Relaxed structures: Fm-3m TiN(100) on P63mc PbI2(0001) [4H polytype]

12 cells of TiN(100) on 6 of PbI2(0001), with [011] along [11-20]; the film is strained by +4.0% and −2.9% in the plane and +0.1% along its normal. The learned potential PET-MAD placed the film on the substrate, for up to three pairs of terminations. DFT then relaxed up to 6 Å on each side of the interface, with the rest of the substrate held and the rest of the film rigid, and the same atoms of each slab alone.

The interface (48 I, 72 N, 24 Pb and 72 Ti atoms), relaxed in r2SCAN+rVV10:
216
Lattice="-9.1394 0 0 2.2849 -11.8724 0 0 0 51.84" pbc="T T F"
I -6.857 -9.238 6.564
I -2.287 -9.238 6.564
I -4.572 -5.281 6.564
I -0.002 -5.281 6.564
I -6.857 -1.324 6.564
I -2.287 -1.324 6.564
Pb -4.57 -10.558 8.45
Pb -0.001 -10.558 8.45
Pb -6.855 -6.601 8.45
Pb -2.286 -6.601 8.45
Pb -4.57 -2.643 8.45
Pb -0.001 -2.643 8.45
I -4.573 -7.92 10.327
I -0.004 -7.92 10.327
I -6.858 -3.962 10.327
I -2.289 -3.962 10.327
I -4.574 -0.005 10.327
I -0.004 -0.005 10.327
I -4.57 -10.553 13.655
I 0 -10.553 13.655
I -6.855 -6.596 13.655
I -2.285 -6.596 13.655
I -4.57 -2.638 13.655
I 0 -2.638 13.655
Pb -6.855 -9.234 15.537
Pb -2.285 -9.234 15.537
Pb -4.57 -5.277 15.537
Pb 0 -5.277 15.537
Pb -6.855 -1.319 15.537
Pb -2.285 -1.319 15.537
I -4.57 -7.915 17.418
I 0 -7.915 17.418
I -6.855 -3.958 17.418
I -2.285 -3.958 17.418
I -4.57 0 17.418
I 0 0 17.418
I -6.855 -9.234 20.716
I -2.285 -9.234 20.716
I -4.57 -5.277 20.716
I 0 -5.277 20.716
I -6.855 -1.319 20.716
I -2.285 -1.319 20.716
Pb -4.57 -10.553 22.598
Pb 0 -10.553 22.598
Pb -6.855 -6.596 22.598
Pb -2.285 -6.596 22.598
Pb -4.57 -2.638 22.598
Pb 0 -2.638 22.598
I -4.57 -7.915 24.479
I 0 -7.915 24.479
I -6.855 -3.958 24.479
I -2.285 -3.958 24.479
I -4.57 0 24.479
I 0 0 24.479
I -6.784 -6.592 27.714
I -4.572 -2.669 27.689
I 0.009 -2.624 27.652
I -4.492 -10.534 27.766
I -0.061 -10.523 27.775
I -2.352 -6.674 27.79
Pb -6.843 -9.226 29.55
Pb 0.011 -5.272 29.502
Pb -2.273 -1.356 29.535
Pb -6.857 -1.348 29.532
Pb -4.576 -5.257 29.619
Pb -2.279 -9.248 29.707
I -0.009 -0.042 31.408
I -4.642 -7.848 31.524
I 0.1 -7.83 31.453
I -6.956 -3.954 31.483
I -2.182 -3.982 31.494
I -4.549 -0.176 31.512
N -6.511 -8.462 34.649
N -6.31 -5.491 34.648
N -3.272 -5.492 34.645
N -0.222 -5.491 34.635
N -6.118 -2.51 34.648
N -3.08 -2.511 34.648
N -0.027 -2.511 34.635
N -6.691 -11.415 34.685
N -3.658 -11.416 34.662
N -0.591 -11.414 34.655
N -3.447 -8.46 34.67
N -0.419 -8.462 34.681
Ti -5.08 -9.94 34.81
Ti -2.026 -9.938 34.812
Ti 1.017 -9.938 34.813
Ti -4.883 -6.976 34.78
Ti -1.839 -6.971 34.803
Ti 1.202 -6.975 34.789
Ti -7.737 -4.001 34.768
Ti -4.695 -4.001 34.793
Ti -1.653 -4.002 34.764
Ti -7.552 -1.031 34.801
Ti -4.507 -1.029 34.779
Ti -1.455 -1.029 34.796
Ti -6.691 -11.42 36.817
Ti -3.648 -11.427 36.812
Ti -0.607 -11.431 36.812
N -5.075 -9.937 36.781
N -2.03 -9.938 36.782
N 1.016 -9.939 36.783
Ti -3.459 -8.45 36.812
Ti -0.411 -8.453 36.816
Ti -6.503 -8.448 36.81
N -4.887 -6.968 36.771
N -1.837 -6.966 36.776
N 1.206 -6.968 36.771
Ti -6.318 -5.49 36.795
Ti -3.27 -5.487 36.8
Ti -0.214 -5.474 36.796
N -7.738 -4 36.763
N -4.695 -4.002 36.768
N -1.652 -4.004 36.762
Ti -6.121 -2.515 36.8
Ti -3.072 -2.513 36.797
Ti -0.038 -2.531 36.796
N -7.554 -1.037 36.776
N -4.505 -1.036 36.771
N -1.455 -1.035 36.773
N -6.696 -11.424 38.924
N -3.646 -11.421 38.921
N -0.6 -11.422 38.921
Ti -5.078 -9.939 38.873
Ti -2.029 -9.939 38.874
Ti 1.019 -9.935 38.875
N -6.503 -8.452 38.92
N -3.459 -8.454 38.922
N -0.411 -8.452 38.924
Ti -4.885 -6.968 38.869
Ti -1.84 -6.968 38.871
Ti 1.208 -6.968 38.868
N -6.313 -5.484 38.915
N -3.266 -5.484 38.916
N -0.222 -5.486 38.914
Ti -7.745 -4.005 38.864
Ti -4.694 -4.001 38.867
Ti -1.645 -3.998 38.865
N -6.124 -2.519 38.916
N -3.077 -2.519 38.915
N -0.027 -2.516 38.914
Ti -7.546 -1.031 38.871
Ti -4.504 -1.034 38.868
Ti -1.462 -1.038 38.869
Ti -6.696 -11.422 41.018
Ti -3.649 -11.422 41.018
Ti -0.602 -11.422 41.018
N -5.073 -9.937 40.989
N -2.027 -9.937 40.989
N 1.02 -9.937 40.989
Ti -6.505 -8.454 41.018
Ti -3.459 -8.454 41.018
Ti -0.412 -8.454 41.018
N -4.883 -6.969 40.989
N -1.837 -6.969 40.989
N 1.21 -6.969 40.989
Ti -6.315 -5.486 41.018
Ti -3.268 -5.486 41.018
Ti -0.222 -5.486 41.018
N -7.739 -4.001 40.989
N -4.692 -4.001 40.989
N -1.646 -4.001 40.989
Ti -6.124 -2.518 41.018
Ti -3.078 -2.518 41.018
Ti -0.031 -2.518 41.018
N -7.549 -1.033 40.989
N -4.502 -1.033 40.989
N -1.456 -1.033 40.989
N -6.691 -11.421 43.117
N -3.644 -11.421 43.117
N -0.598 -11.421 43.117
Ti -5.075 -9.937 43.096
Ti -2.028 -9.937 43.096
Ti 1.018 -9.937 43.096
N -6.5 -8.453 43.117
N -3.454 -8.453 43.117
N -0.407 -8.453 43.117
Ti -4.884 -6.969 43.096
Ti -1.838 -6.969 43.096
Ti 1.209 -6.969 43.096
N -6.31 -5.484 43.117
N -3.263 -5.484 43.117
N -0.217 -5.484 43.117
Ti -7.74 -4.001 43.096
Ti -4.694 -4.001 43.096
Ti -1.647 -4.001 43.096
N -6.119 -2.516 43.117
N -3.073 -2.516 43.117
N -0.026 -2.516 43.117
Ti -7.55 -1.032 43.096
Ti -4.503 -1.032 43.096
Ti -1.457 -1.032 43.096
Ti -6.691 -11.422 45.094
Ti -3.645 -11.422 45.094
Ti -0.599 -11.422 45.094
Ti -6.501 -8.454 45.094
Ti -3.455 -8.454 45.094
Ti -0.408 -8.454 45.094
Ti -6.311 -5.485 45.094
Ti -3.264 -5.485 45.094
Ti -0.218 -5.485 45.094
Ti -6.12 -2.517 45.094
Ti -3.074 -2.517 45.094
Ti -0.027 -2.517 45.094
N -5.069 -9.934 45.276
N -2.022 -9.934 45.276
N 1.024 -9.934 45.276
N -4.878 -6.966 45.276
N -1.832 -6.966 45.276
N 1.214 -6.966 45.276
N -7.734 -3.998 45.276
N -4.688 -3.998 45.276
N -1.642 -3.998 45.276
N -7.544 -1.03 45.276
N -4.498 -1.03 45.276
N -1.451 -1.03 45.276

The strained slab of Fm-3m TiN(100) alone (72 N and 72 Ti atoms), relaxed in r2SCAN+rVV10:
144
Lattice="-9.1394 0 0 2.2849 -11.8724 0 0 0 24" pbc="T T F"
N -6.693 -11.42 6.684
N -3.647 -11.42 6.684
N -0.6 -11.42 6.684
N -6.503 -8.452 6.684
N -3.456 -8.452 6.684
N -0.41 -8.452 6.684
N -6.312 -5.484 6.684
N -3.266 -5.484 6.684
N -0.219 -5.484 6.684
N -6.122 -2.516 6.684
N -3.075 -2.516 6.684
N -0.029 -2.516 6.684
Ti -5.075 -9.937 6.858
Ti -2.029 -9.937 6.858
Ti 1.018 -9.937 6.858
Ti -4.885 -6.969 6.858
Ti -1.838 -6.969 6.858
Ti 1.208 -6.969 6.858
Ti -7.741 -4 6.858
Ti -4.694 -4.001 6.858
Ti -1.648 -4.001 6.858
Ti -7.55 -1.032 6.858
Ti -4.504 -1.032 6.858
Ti -1.457 -1.032 6.858
N -5.075 -9.936 8.829
N -2.028 -9.936 8.828
N 1.018 -9.936 8.829
N -4.884 -6.968 8.829
N -1.838 -6.968 8.829
N 1.209 -6.968 8.829
N -7.741 -4 8.828
N -4.694 -4 8.829
N -1.647 -4 8.829
N -7.55 -1.032 8.829
N -4.504 -1.032 8.829
N -1.457 -1.032 8.829
Ti -6.693 -11.421 8.865
Ti -3.647 -11.42 8.865
Ti -0.601 -11.42 8.865
Ti -6.503 -8.452 8.865
Ti -3.457 -8.453 8.865
Ti -0.41 -8.452 8.865
Ti -6.313 -5.484 8.865
Ti -3.266 -5.484 8.865
Ti -0.22 -5.484 8.865
Ti -6.122 -2.516 8.865
Ti -3.076 -2.516 8.865
Ti -0.029 -2.516 8.865
Ti -5.075 -9.936 10.92
Ti -2.029 -9.937 10.919
Ti 1.018 -9.936 10.92
Ti -4.884 -6.968 10.92
Ti -1.837 -6.968 10.92
Ti 1.209 -6.968 10.919
Ti -7.74 -4 10.919
Ti -4.694 -4 10.919
Ti -1.648 -4 10.92
Ti -7.55 -1.032 10.92
Ti -4.503 -1.032 10.92
Ti -1.457 -1.032 10.919
N -6.693 -11.42 10.975
N -3.647 -11.421 10.974
N -0.6 -11.42 10.975
N -6.503 -8.452 10.975
N -3.456 -8.452 10.975
N -0.41 -8.452 10.975
N -6.312 -5.484 10.975
N -3.266 -5.484 10.975
N -0.219 -5.484 10.975
N -6.121 -2.515 10.975
N -3.075 -2.516 10.975
N -0.03 -2.516 10.975
N -5.073 -9.935 13.043
N -2.026 -9.935 13.043
N 1.02 -9.935 13.043
N -4.882 -6.967 13.043
N -1.836 -6.967 13.043
N 1.211 -6.967 13.043
N -7.738 -3.999 13.043
N -4.692 -3.999 13.043
N -1.646 -3.999 13.043
N -7.548 -1.031 13.043
N -4.502 -1.031 13.043
N -1.455 -1.031 13.043
Ti -6.695 -11.42 13.072
Ti -3.648 -11.42 13.072
Ti -0.602 -11.42 13.072
Ti -6.504 -8.452 13.072
Ti -3.458 -8.452 13.072
Ti -0.412 -8.452 13.072
Ti -6.314 -5.484 13.072
Ti -3.268 -5.484 13.072
Ti -0.221 -5.484 13.072
Ti -6.124 -2.516 13.072
Ti -3.077 -2.516 13.072
Ti -0.031 -2.516 13.072
N -6.69 -11.419 15.171
N -3.643 -11.419 15.171
N -0.597 -11.419 15.171
Ti -5.074 -9.935 15.15
Ti -2.028 -9.935 15.15
Ti 1.019 -9.935 15.15
N -6.5 -8.451 15.171
N -3.453 -8.451 15.171
N -0.406 -8.451 15.171
Ti -4.884 -6.967 15.15
Ti -1.837 -6.967 15.15
Ti 1.209 -6.967 15.15
N -6.309 -5.483 15.171
N -3.263 -5.483 15.171
N -0.216 -5.483 15.171
Ti -7.74 -3.999 15.15
Ti -4.693 -3.999 15.15
Ti -1.647 -3.999 15.15
N -6.119 -2.514 15.171
N -3.072 -2.514 15.171
N -0.026 -2.514 15.171
Ti -7.549 -1.031 15.15
Ti -4.503 -1.031 15.15
Ti -1.456 -1.031 15.15
Ti -6.691 -11.42 17.148
Ti -3.644 -11.42 17.148
Ti -0.598 -11.42 17.148
Ti -6.5 -8.452 17.148
Ti -3.454 -8.452 17.148
Ti -0.407 -8.452 17.148
Ti -6.31 -5.484 17.148
Ti -3.264 -5.484 17.148
Ti -0.217 -5.484 17.148
Ti -6.12 -2.515 17.148
Ti -3.073 -2.515 17.148
Ti -0.027 -2.515 17.148
N -5.068 -9.932 17.33
N -2.022 -9.932 17.33
N 1.025 -9.932 17.33
N -4.878 -6.964 17.33
N -1.831 -6.964 17.33
N 1.215 -6.964 17.33
N -7.734 -3.996 17.33
N -4.687 -3.996 17.33
N -1.641 -3.996 17.33
N -7.544 -1.028 17.33
N -4.497 -1.028 17.33
N -1.451 -1.028 17.33
